Relaxed structures from a DFT study of interstitial Cu at the coherent twin boundary on (111) in Ge (Fd-3m)

They can include metastable forms, forms that only their symmetry keeps from distorting, and reference structures, such as a clean host or a free molecule. Many lattices were held, and may come from another functional. Learned potentials proposed many of the starting structures, and made any amorphous part.

A periodic cell with the fault and a point defect at one site (1 Cu and 240 Ge atoms, charge +1), relaxed in r2SCAN:
241
Lattice="12.0491 -6.9566 0 0 13.9131 0 0 0 32.8123" pbc="T T T"
Ge 10.041 -3.48 2.444
Ge 4.017 -0.002 2.444
Ge 8.034 -0.002 2.444
Ge 2.009 3.477 2.444
Ge 6.025 3.477 2.443
Ge 10.042 3.477 2.444
Ge 0 6.955 2.443
Ge 4.017 6.955 2.444
Ge 8.034 6.955 2.444
Ge 2.009 10.433 2.444
Ge 6.025 10.433 2.443
Ge 0 13.911 2.444
Ge 8.034 -4.639 3.26
Ge 2.009 -1.161 3.258
Ge 6.026 -1.161 3.258
Ge 10.043 -1.161 3.259
Ge 0.001 2.318 3.258
Ge 4.018 2.318 3.259
Ge 8.035 2.318 3.258
Ge 2.009 5.797 3.258
Ge 6.027 5.796 3.258
Ge 10.042 5.796 3.259
Ge 0.001 9.274 3.26
Ge 4.018 9.274 3.26
Ge 8.034 -4.639 5.715
Ge 6.026 -1.163 5.713
Ge 10.042 -1.161 5.715
Ge -0.001 2.318 5.713
Ge 4.017 2.317 5.715
Ge 8.036 2.318 5.713
Ge 2.007 5.797 5.713
Ge 6.027 5.797 5.713
Ge 10.042 5.795 5.715
Ge 0.001 9.274 5.715
Ge 4.018 9.274 5.715
Ge 2.009 12.75 5.713
Ge 10.042 -5.798 6.535
Ge 4.018 -2.32 6.534
Ge 8.035 -2.32 6.534
Ge 2.008 1.157 6.528
Ge 6.029 1.157 6.528
Ge 10.043 1.158 6.535
Ge 0.002 4.636 6.534
Ge 4.018 4.64 6.528
Ge 8.034 4.636 6.534
Ge 2.01 8.115 6.535
Ge 6.027 8.115 6.535
Ge 0.001 11.593 6.534
Ge 10.04 -5.797 9.013
Ge 4.018 -2.321 9.012
Ge 8.036 -2.32 9.013
Ge 1.995 1.151 9.007
Ge 6.041 1.151 9.007
Ge 10.045 1.159 9.013
Ge 0 4.639 9.013
Ge 8.036 4.639 9.013
Ge 4.018 4.656 9.006
Ge 2.009 8.118 9.013
Ge 6.027 8.118 9.013
Ge 0 11.593 9.013
Ge 8.033 -4.638 9.836
Ge 12.045 -4.636 9.835
Ge 6.025 -1.165 9.834
Ge 10.041 -1.159 9.834
Ge 4.017 2.321 9.771
Ge 8.037 2.321 9.835
Ge 2.004 5.799 9.835
Ge 6.03 5.799 9.836
Ge 10.042 5.797 9.834
Ge 0.001 9.276 9.836
Ge 4.017 9.274 9.834
Ge 2.009 12.748 9.835
Ge 4.017 2.316 12.228
Ge 12.038 -4.65 12.29
Ge 8.034 -4.637 12.291
Ge 6.042 -1.164 12.29
Ge 10.048 -1.163 12.288
Ge 8.046 2.306 12.291
Ge 2.015 5.813 12.291
Ge 6.021 5.812 12.291
Ge 10.037 5.794 12.289
Ge 0.001 9.276 12.291
Ge 4.018 9.283 12.289
Ge 1.994 12.749 12.29
Ge 6.025 -3.48 13.113
Ge 10.039 -3.478 13.113
Ge 4.017 -0.02 13.099
Ge 8.042 -0.006 13.113
Ge 1.989 3.489 13.103
Ge 6.044 3.488 13.104
Ge 10.043 3.479 13.113
Ge 0 6.958 13.112
Ge 4.017 6.967 13.113
Ge 8.035 6.958 13.113
Ge 12.041 6.951 13.113
Ge 2.008 10.433 13.114
Cu 4.02 2.386 14.753
Ge 6.034 -3.48 15.57
Ge 10.029 -3.481 15.571
Ge 4.018 -0.04 15.591
Ge 8.045 -0.004 15.567
Ge 1.947 3.514 15.604
Ge 6.091 3.514 15.605
Ge 10.056 3.476 15.571
Ge 0 6.978 15.569
Ge 4.018 6.971 15.566
Ge 8.035 6.978 15.57
Ge 12.039 6.952 15.567
Ge 2.001 10.433 15.571
Ge 10.045 -5.792 16.406
Ge 8.03 -2.316 16.406
Ge 11.992 -2.28 16.426
Ge 1.988 1.154 16.417
Ge 6.047 1.155 16.416
Ge 10.039 1.164 16.406
Ge 4.018 4.66 16.418
Ge 8.092 4.677 16.427
Ge 2.01 8.118 16.405
Ge 6.024 8.119 16.406
Ge 0.004 11.597 16.406
Ge 4.017 11.551 16.419
Ge 10.041 -5.796 18.863
Ge 4.017 -2.316 18.875
Ge 8.034 -2.319 18.863
Ge 2.012 1.162 18.878
Ge 6.023 1.162 18.878
Ge 10.043 1.161 18.863
Ge -0.001 4.641 18.881
Ge 4.017 4.634 18.878
Ge 8.035 4.641 18.881
Ge 2.009 8.119 18.863
Ge 6.025 8.119 18.863
Ge 0 11.595 18.863
Ge 8.033 -4.637 19.682
Ge 12.046 -4.639 19.685
Ge 6.028 -1.16 19.685
Ge 10.036 -1.156 19.687
Ge 4.017 2.318 19.693
Ge 8.036 2.318 19.685
Ge 2.009 5.803 19.684
Ge 6.024 5.803 19.684
Ge 10.046 5.801 19.687
Ge 0 9.276 19.682
Ge 4.016 9.274 19.684
Ge 2.005 12.753 19.685
Ge 8.034 -4.637 22.137
Ge 2.009 -1.159 22.14
Ge 6.026 -1.159 22.14
Ge 10.041 -1.158 22.141
Ge 0.001 2.32 22.14
Ge 4.018 2.319 22.147
Ge 8.034 2.319 22.14
Ge 2.01 5.799 22.14
Ge 6.025 5.798 22.14
Ge 10.044 5.799 22.141
Ge 0.001 9.276 22.137
Ge 4.018 9.276 22.139
Ge 6.025 -3.479 22.958
Ge 10.04 -3.478 22.958
Ge 0.001 0.001 22.96
Ge 4.017 -0.002 22.96
Ge 8.033 0 22.96
Ge 2.007 3.479 22.96
Ge 6.026 3.479 22.959
Ge 10.042 3.478 22.958
Ge 0 6.957 22.958
Ge 4.017 6.957 22.96
Ge 8.033 6.957 22.958
Ge 2.008 10.434 22.958
Ge 6.025 -3.48 25.436
Ge 10.04 -3.479 25.436
Ge 0 -0.001 25.438
Ge 4.016 -0.001 25.438
Ge 8.032 -0.001 25.438
Ge 2.008 3.478 25.437
Ge 6.025 3.478 25.438
Ge 10.041 3.477 25.437
Ge 0 6.956 25.436
Ge 4.016 6.956 25.437
Ge 8.033 6.956 25.436
Ge 2.008 10.434 25.436
Ge 8.034 -4.638 26.256
Ge 2.009 -1.161 26.256
Ge 6.026 -1.161 26.256
Ge 10.042 -1.16 26.255
Ge 0.001 2.319 26.256
Ge 4.017 2.318 26.256
Ge 8.034 2.319 26.256
Ge 2.009 5.797 26.256
Ge 6.026 5.797 26.256
Ge 10.042 5.797 26.256
Ge 0.001 9.275 26.256
Ge 4.017 9.275 26.256
Ge 6.024 -1.162 28.711
Ge 10.04 -1.161 28.711
Ge -0.001 2.317 28.711
Ge 4.016 2.317 28.711
Ge 8.032 2.317 28.711
Ge 2.007 5.795 28.711
Ge 6.024 5.795 28.711
Ge 10.04 5.795 28.711
Ge -0.001 9.274 28.711
Ge 4.016 9.274 28.711
Ge 8.032 9.274 28.711
Ge 2.008 12.752 28.711
Ge 10.041 -5.799 29.525
Ge 8.033 -2.32 29.525
Ge 2.008 1.158 29.525
Ge 6.025 1.158 29.525
Ge 10.041 1.158 29.525
Ge 0 4.636 29.526
Ge 4.017 4.636 29.525
Ge 8.033 4.636 29.526
Ge 2.008 8.114 29.525
Ge 6.025 8.114 29.525
Ge 0 11.593 29.525
Ge 4.017 11.593 29.526
Ge 8.033 -2.321 31.983
Ge 2.008 1.157 31.983
Ge 6.024 1.157 31.983
Ge 10.041 1.157 31.983
Ge 0 4.636 31.983
Ge 4.016 4.636 31.983
Ge 8.033 4.636 31.983
Ge 2.008 8.114 31.983
Ge 6.024 8.114 31.983
Ge 10.041 8.114 31.983
Ge 0 11.592 31.983
Ge 4.016 11.592 31.983
Ge 10.041 -3.48 32.799
Ge 0 -0.002 32.798
Ge 4.017 -0.002 32.799
Ge 8.033 -0.002 32.799
Ge 2.009 3.477 32.799
Ge 6.025 3.477 32.798
Ge 10.042 3.477 32.799
Ge 0 6.955 32.798
Ge 4.017 6.955 32.799
Ge 8.034 6.955 32.799
Ge 2.009 10.433 32.799
Ge 6.025 10.433 32.798

A periodic cell with the fault and a point defect at one site (1 Cu and 240 Ge atoms, charge +1), relaxed in r2SCAN:
241
Lattice="12.0491 -6.9566 0 0 13.9131 0 0 0 32.8123" pbc="T T T"
Ge 6.025 -3.478 2.445
Ge 10.042 -3.479 2.445
Ge 0.001 0 2.444
Ge 4.017 0 2.446
Ge 8.033 0 2.444
Ge 2.009 3.478 2.446
Ge 6.025 3.478 2.445
Ge 10.041 3.478 2.445
Ge 0.001 6.956 2.445
Ge 4.017 6.956 2.444
Ge 8.033 6.956 2.445
Ge 2.009 10.435 2.445
Ge 8.034 -4.638 3.258
Ge 2.009 -1.159 3.26
Ge 6.026 -1.159 3.26
Ge 10.042 -1.159 3.259
Ge 0.001 2.318 3.26
Ge 4.018 2.319 3.26
Ge 8.033 2.318 3.26
Ge 2.01 5.797 3.26
Ge 6.025 5.797 3.26
Ge 10.042 5.797 3.259
Ge 0.001 9.275 3.258
Ge 4.018 9.275 3.259
Ge 8.032 -4.638 5.712
Ge 2.007 -1.158 5.715
Ge 6.025 -1.159 5.715
Ge 10.04 -1.159 5.713
Ge 0 2.318 5.715
Ge 4.016 2.319 5.715
Ge 8.032 2.318 5.715
Ge 2.009 5.798 5.715
Ge 6.023 5.797 5.715
Ge 10.041 5.798 5.713
Ge 0 9.276 5.712
Ge 4.016 9.275 5.713
Ge 10.04 -5.797 6.532
Ge 4.017 -2.318 6.529
Ge 8.034 -2.319 6.532
Ge 2.01 1.161 6.536
Ge 6.024 1.161 6.536
Ge 10.043 1.16 6.532
Ge 0.001 4.638 6.529
Ge 4.017 4.637 6.536
Ge 8.033 4.638 6.529
Ge 2.008 8.118 6.532
Ge 6.025 8.118 6.532
Ge 0 11.594 6.532
Ge 10.038 -5.797 9.01
Ge 4.017 -2.317 9.005
Ge 8.035 -2.32 9.01
Ge 2.008 1.161 9.015
Ge 6.025 1.161 9.015
Ge 10.044 1.16 9.01
Ge 0.001 4.639 9.005
Ge 4.017 4.639 9.015
Ge 8.033 4.639 9.005
Ge 12.047 4.637 9.01
Ge 2.008 8.12 9.01
Ge 6.025 8.12 9.01
Ge 8.032 -4.637 9.835
Ge 12.046 -4.636 9.825
Ge 6.025 -1.161 9.825
Ge 10.043 -1.161 9.827
Ge 4.015 2.319 9.841
Ge 8.035 2.32 9.825
Ge 2.006 5.8 9.825
Ge 6.026 5.8 9.825
Ge 10.038 5.796 9.827
Ge -0.001 9.276 9.835
Ge 4.016 9.279 9.827
Ge 2.007 12.752 9.825
Ge 8.033 -4.636 12.292
Ge 12.041 -4.633 12.278
Ge 6.028 -1.167 12.277
Ge 10.047 -1.161 12.28
Ge 4.017 2.321 12.305
Ge 8.043 2.323 12.278
Ge 2.002 5.806 12.278
Ge 6.032 5.806 12.278
Ge 10.036 5.796 12.281
Ge 0.001 9.277 12.292
Ge 4.017 9.284 12.28
Ge 2.007 12.746 12.278
Ge 12.047 -6.956 13.079
Ge 10.039 -3.475 13.111
Ge 4.017 -0.013 13.092
Ge 8.035 0 13.079
Ge 12.047 0.001 13.11
Ge 1.996 3.487 13.093
Ge 6.037 3.487 13.092
Ge 10.043 3.482 13.11
Ge 4.017 6.96 13.079
Ge 8.036 6.958 13.111
Ge 2.009 10.433 13.11
Ge 6.023 10.434 13.109
Ge 8.085 -0.028 15.529
Ge 12.002 6.93 15.529
Ge 4.018 7.015 15.53
Ge 6.032 -3.479 15.569
Ge 10.035 -3.481 15.57
Ge 4.019 -0.097 15.551
Ge 1.927 3.528 15.552
Ge 6.108 3.526 15.552
Ge 10.048 3.476 15.57
Ge 0.002 6.964 15.569
Ge 8.034 6.965 15.57
Ge 2.002 10.432 15.57
Cu 4.018 2.314 15.989
Ge 10.036 -5.793 16.403
Ge 8.032 -2.325 16.403
Ge 11.999 -2.29 16.443
Ge 1.927 1.112 16.421
Ge 6.11 1.11 16.421
Ge 10.049 1.164 16.403
Ge 4.017 4.734 16.42
Ge 8.081 4.666 16.443
Ge 2.002 8.119 16.403
Ge 6.032 8.121 16.403
Ge 4.016 11.537 16.443
Ge 0.001 11.588 16.403
Ge 4.017 -2.32 18.894
Ge 8.037 -2.318 18.862
Ge 1.997 1.154 18.881
Ge 6.038 1.153 18.881
Ge 10.044 1.158 18.862
Ge -0.001 4.64 18.893
Ge 8.036 4.64 18.893
Ge 12.048 4.638 18.863
Ge 4.018 4.654 18.879
Ge 2.011 8.119 18.862
Ge 6.025 8.12 18.862
Ge 10.041 8.115 18.863
Ge 8.033 -4.637 19.681
Ge 12.04 -4.64 19.695
Ge 6.032 -1.165 19.695
Ge 10.036 -1.156 19.692
Ge 4.017 2.32 19.668
Ge 8.043 2.317 19.694
Ge 2.006 5.807 19.695
Ge 6.028 5.807 19.695
Ge 10.047 5.801 19.692
Ge 0.001 9.276 19.681
Ge 4.017 9.27 19.692
Ge 2.002 12.748 19.695
Ge 8.035 -4.637 22.138
Ge 2.008 -1.161 22.148
Ge 6.029 -1.161 22.148
Ge 10.041 -1.157 22.146
Ge -0.001 2.319 22.148
Ge 4.019 2.319 22.131
Ge 8.038 2.319 22.147
Ge 2.009 5.8 22.148
Ge 6.027 5.8 22.147
Ge 10.046 5.799 22.146
Ge 0.002 9.276 22.138
Ge 4.018 9.273 22.146
Ge 10.039 -3.477 22.963
Ge 0.002 0 22.968
Ge 4.018 0 22.958
Ge 8.034 0 22.967
Ge 2.01 3.478 22.958
Ge 6.026 3.478 22.957
Ge 10.045 3.479 22.963
Ge -0.001 6.958 22.963
Ge 4.018 6.956 22.968
Ge 8.036 6.958 22.963
Ge 2.009 10.432 22.963
Ge 6.026 10.432 22.963
Ge 6.026 -3.48 25.441
Ge 10.041 -3.479 25.44
Ge 0.001 -0.001 25.444
Ge 4.018 0.001 25.437
Ge 8.034 -0.001 25.444
Ge 2.011 3.477 25.437
Ge 6.025 3.477 25.437
Ge 10.044 3.478 25.44
Ge 0.001 6.957 25.441
Ge 4.018 6.956 25.444
Ge 8.035 6.957 25.44
Ge 2.009 10.433 25.44
Ge 8.035 -4.638 26.26
Ge 2.011 -1.16 26.258
Ge 6.026 -1.16 26.258
Ge 10.044 -1.16 26.26
Ge 0.003 2.32 26.258
Ge 4.019 2.319 26.258
Ge 8.035 2.32 26.258
Ge 2.01 5.796 26.258
Ge 6.028 5.796 26.258
Ge 10.043 5.797 26.26
Ge 0.002 9.275 26.26
Ge 4.019 9.276 26.26
Ge 8.034 -4.639 28.714
Ge 2.01 -1.16 28.713
Ge 6.025 -1.16 28.713
Ge 10.042 -1.161 28.714
Ge 0.001 2.319 28.713
Ge 4.017 2.318 28.713
Ge 8.033 2.319 28.713
Ge 2.009 5.796 28.713
Ge 6.026 5.795 28.713
Ge 10.042 5.796 28.714
Ge 0.001 9.274 28.714
Ge 4.017 9.275 28.714
Ge 10.043 -5.797 29.528
Ge 4.018 -2.319 29.529
Ge 8.034 -2.319 29.528
Ge 2.01 1.159 29.527
Ge 6.026 1.159 29.527
Ge 10.042 1.159 29.528
Ge 0.002 4.637 29.529
Ge 4.018 4.637 29.527
Ge 8.034 4.637 29.529
Ge 2.01 8.115 29.528
Ge 6.026 8.115 29.528
Ge 0.002 11.594 29.528
Ge 10.042 -5.798 31.985
Ge 4.017 -2.319 31.986
Ge 8.033 -2.32 31.985
Ge 2.009 1.159 31.985
Ge 6.025 1.159 31.985
Ge 10.042 1.159 31.985
Ge 0.001 4.637 31.986
Ge 4.017 4.637 31.985
Ge 8.033 4.637 31.986
Ge 2.009 8.115 31.985
Ge 6.025 8.115 31.985
Ge 0.001 11.593 31.985
Ge 6.026 -3.479 32.8
Ge 10.042 -3.479 32.8
Ge 0.002 0 32.799
Ge 4.018 0 32.801
Ge 8.034 0 32.8
Ge 2.01 3.478 32.801
Ge 6.026 3.478 32.8
Ge 10.042 3.478 32.8
Ge 0.001 6.956 32.8
Ge 4.018 6.956 32.8
Ge 8.034 6.956 32.8
Ge 2.01 10.434 32.8

A periodic cell with the fault and a point defect at one site (1 Cu and 240 Ge atoms, charge +1), relaxed in r2SCAN:
241
Lattice="12.0491 -6.9566 0 0 13.9131 0 0 0 32.8123" pbc="T T T"
Ge 6.025 -3.479 2.441
Ge 10.037 -3.476 2.438
Ge 4.017 -0.001 2.44
Ge 8.033 0.001 2.441
Ge 12.048 0.001 2.441
Ge 2.007 3.48 2.44
Ge 6.027 3.481 2.437
Ge 10.04 3.478 2.441
Ge 4.016 6.957 2.442
Ge 8.031 6.957 2.441
Ge 12.047 6.956 2.44
Ge 2.008 10.43 2.439
Ge 12.046 -4.636 3.25
Ge 4.019 2.321 3.248
Ge 2.008 12.75 3.25
Ge 8.033 -4.638 3.258
Ge 6.026 -1.16 3.256
Ge 10.041 -1.158 3.258
Ge 8.033 2.319 3.258
Ge 2.008 5.799 3.257
Ge 6.025 5.797 3.259
Ge 10.04 5.797 3.256
Ge 0 9.276 3.258
Ge 4.018 9.275 3.258
Ge 12.031 -4.628 5.706
Ge 6.027 -1.162 5.711
Ge 10.04 -1.159 5.714
Ge 4.035 2.329 5.705
Ge 8.035 2.318 5.714
Ge 2.008 5.799 5.712
Ge 6.026 5.797 5.715
Ge 10.038 5.794 5.712
Ge 0 9.272 5.714
Ge 4.017 9.271 5.714
Ge 8.031 9.274 5.714
Ge 2.008 12.732 5.706
Ge 4.023 -2.323 6.535
Ge 8.035 -2.32 6.535
Ge 2.009 1.16 6.453
Ge 6.03 1.155 6.535
Ge 10.042 1.159 6.537
Ge 0.001 4.643 6.536
Ge 4.016 4.643 6.536
Ge 8.032 4.636 6.536
Ge 12.044 4.634 6.536
Ge 2.009 8.117 6.536
Ge 6.026 8.115 6.538
Ge 10.036 8.111 6.537
Ge 2.01 1.155 8.934
Ge 4.033 -2.326 9.014
Ge 8.039 -2.324 9.013
Ge 6.038 1.144 9.014
Ge 10.041 1.157 9.015
Ge 8.028 4.633 9.014
Ge 12.033 4.631 9.015
Ge 0.005 4.652 9.015
Ge 4.011 4.652 9.015
Ge 2.008 8.121 9.014
Ge 6.024 8.114 9.016
Ge 10.029 8.101 9.015
Ge 12.031 -4.631 9.827
Ge 6.033 -1.168 9.841
Ge 10.038 -1.16 9.841
Ge 4.035 2.326 9.827
Ge 8.034 2.317 9.841
Ge 12.047 2.314 9.843
Ge 2.007 5.805 9.843
Ge 6.025 5.796 9.842
Ge 10.032 5.789 9.843
Ge 4.016 9.271 9.843
Ge 8.029 9.273 9.842
Ge 2.008 12.732 9.824
Cu 2.015 1.2 11.435
Ge 11.995 -4.609 12.325
Ge 6.036 -1.167 12.292
Ge 10.041 -1.144 12.296
Ge 4.074 2.349 12.326
Ge 8.046 2.313 12.296
Ge 12.04 2.312 12.297
Ge 2.008 5.808 12.293
Ge 6.025 5.814 12.296
Ge 10.03 5.79 12.294
Ge 4.025 9.269 12.297
Ge 8.02 9.27 12.297
Ge 2.009 12.708 12.318
Ge 9.988 -3.447 13.146
Ge 4.036 -0.008 13.139
Ge 8.03 0.001 13.129
Ge 2.008 3.496 13.14
Ge 6.079 3.512 13.148
Ge 10.043 3.478 13.131
Ge 12.03 6.948 13.141
Ge 0 6.955 13.13
Ge 4.015 6.955 13.131
Ge 8.034 6.958 13.131
Ge 2.007 10.385 13.143
Ge 6.021 10.435 13.13
Ge 6.025 -3.48 15.587
Ge 10.04 -3.478 15.602
Ge 0.002 0 15.602
Ge 4.013 0 15.6
Ge 8.034 -0.001 15.586
Ge 2.007 3.471 15.602
Ge 6.024 3.478 15.604
Ge 10.038 3.476 15.588
Ge 0 6.957 15.587
Ge 4.016 6.958 15.588
Ge 8.03 6.955 15.588
Ge 2.007 10.435 15.6
Ge 8.028 -2.317 16.41
Ge 2.007 1.156 16.417
Ge 6.026 1.156 16.408
Ge 10.04 1.158 16.407
Ge 0 4.64 16.409
Ge 4.013 4.641 16.409
Ge 8.035 4.639 16.411
Ge 12.044 4.634 16.41
Ge 2.006 8.112 16.41
Ge 6.023 8.116 16.408
Ge 10.036 8.113 16.409
Ge 4.019 11.591 16.408
Ge 4.017 -2.32 18.867
Ge 8.033 -2.319 18.867
Ge 2.008 1.157 18.874
Ge 6.024 1.158 18.866
Ge 10.04 1.158 18.865
Ge 0.001 4.636 18.867
Ge 4.016 4.637 18.867
Ge 8.032 4.637 18.869
Ge 12.048 4.635 18.868
Ge 2.008 8.115 18.868
Ge 6.024 8.115 18.865
Ge 10.04 8.114 18.867
Ge 12.047 -4.639 19.682
Ge 6.024 -1.161 19.682
Ge 10.041 -1.16 19.681
Ge 4.016 2.318 19.682
Ge 8.032 2.317 19.681
Ge 12.047 2.316 19.682
Ge 2.008 5.796 19.682
Ge 6.023 5.797 19.682
Ge 10.04 5.796 19.683
Ge 4.016 9.274 19.682
Ge 8.031 9.275 19.681
Ge 2.007 12.749 19.682
Ge 8.034 -4.638 22.136
Ge 2.009 -1.16 22.136
Ge 6.025 -1.159 22.137
Ge 10.042 -1.159 22.136
Ge 0 2.319 22.137
Ge 4.017 2.32 22.136
Ge 8.033 2.319 22.135
Ge 2.01 5.797 22.137
Ge 6.025 5.798 22.137
Ge 10.042 5.797 22.137
Ge 0 9.275 22.137
Ge 4.017 9.277 22.137
Ge 6.025 -3.479 22.955
Ge 10.04 -3.478 22.955
Ge 0.001 -0.001 22.954
Ge 4.016 0 22.955
Ge 8.033 0 22.955
Ge 2.008 3.478 22.955
Ge 6.025 3.479 22.954
Ge 10.04 3.478 22.955
Ge 0 6.955 22.955
Ge 4.016 6.958 22.956
Ge 8.032 6.957 22.955
Ge 2.007 10.434 22.956
Ge 6.025 -3.476 25.432
Ge 10.041 -3.477 25.433
Ge 0 0.002 25.432
Ge 4.017 0.002 25.432
Ge 8.033 0.002 25.433
Ge 2.008 3.48 25.433
Ge 6.025 3.481 25.432
Ge 10.041 3.48 25.433
Ge 0 6.958 25.433
Ge 4.017 6.959 25.434
Ge 8.033 6.959 25.433
Ge 2.008 10.436 25.433
Ge 8.034 -4.635 26.252
Ge 2.01 -1.157 26.251
Ge 6.026 -1.157 26.251
Ge 10.042 -1.157 26.252
Ge 0.001 2.321 26.251
Ge 4.018 2.322 26.251
Ge 8.034 2.321 26.251
Ge 2.01 5.799 26.252
Ge 6.026 5.8 26.252
Ge 10.042 5.8 26.251
Ge 0.001 9.277 26.252
Ge 4.018 9.279 26.252
Ge 8.032 -4.635 28.707
Ge 2.008 -1.157 28.706
Ge 6.024 -1.158 28.705
Ge 10.041 -1.157 28.707
Ge 0 2.321 28.706
Ge 4.016 2.321 28.706
Ge 8.033 2.321 28.706
Ge 2.008 5.8 28.706
Ge 6.025 5.8 28.707
Ge 10.041 5.8 28.706
Ge 0 9.277 28.707
Ge 4.016 9.278 28.707
Ge 10.042 -5.795 29.521
Ge 4.017 -2.316 29.521
Ge 8.033 -2.316 29.521
Ge 2.009 1.162 29.521
Ge 6.025 1.161 29.521
Ge 10.041 1.162 29.521
Ge 0.001 4.64 29.521
Ge 4.017 4.64 29.521
Ge 8.034 4.64 29.52
Ge 2.009 8.118 29.522
Ge 6.025 8.119 29.522
Ge 0.001 11.597 29.522
Ge 10.04 -5.796 31.979
Ge 4.017 -2.319 31.979
Ge 8.032 -2.317 31.979
Ge 2.008 1.16 31.978
Ge 6.025 1.16 31.978
Ge 10.041 1.161 31.979
Ge 0 4.64 31.979
Ge 4.017 4.639 31.979
Ge 8.034 4.639 31.978
Ge 2.009 8.116 31.979
Ge 6.025 8.117 31.98
Ge 0 11.595 31.979
Ge 6.026 -3.477 32.795
Ge 10.042 -3.477 32.793
Ge 0.001 0.001 32.794
Ge 4.017 0.001 32.794
Ge 8.034 0.001 32.795
Ge 2.009 3.479 32.794
Ge 6.026 3.48 32.792
Ge 10.042 3.479 32.796
Ge 0.001 6.958 32.795
Ge 4.018 6.958 32.796
Ge 8.034 6.957 32.796
Ge 2.009 10.435 32.794
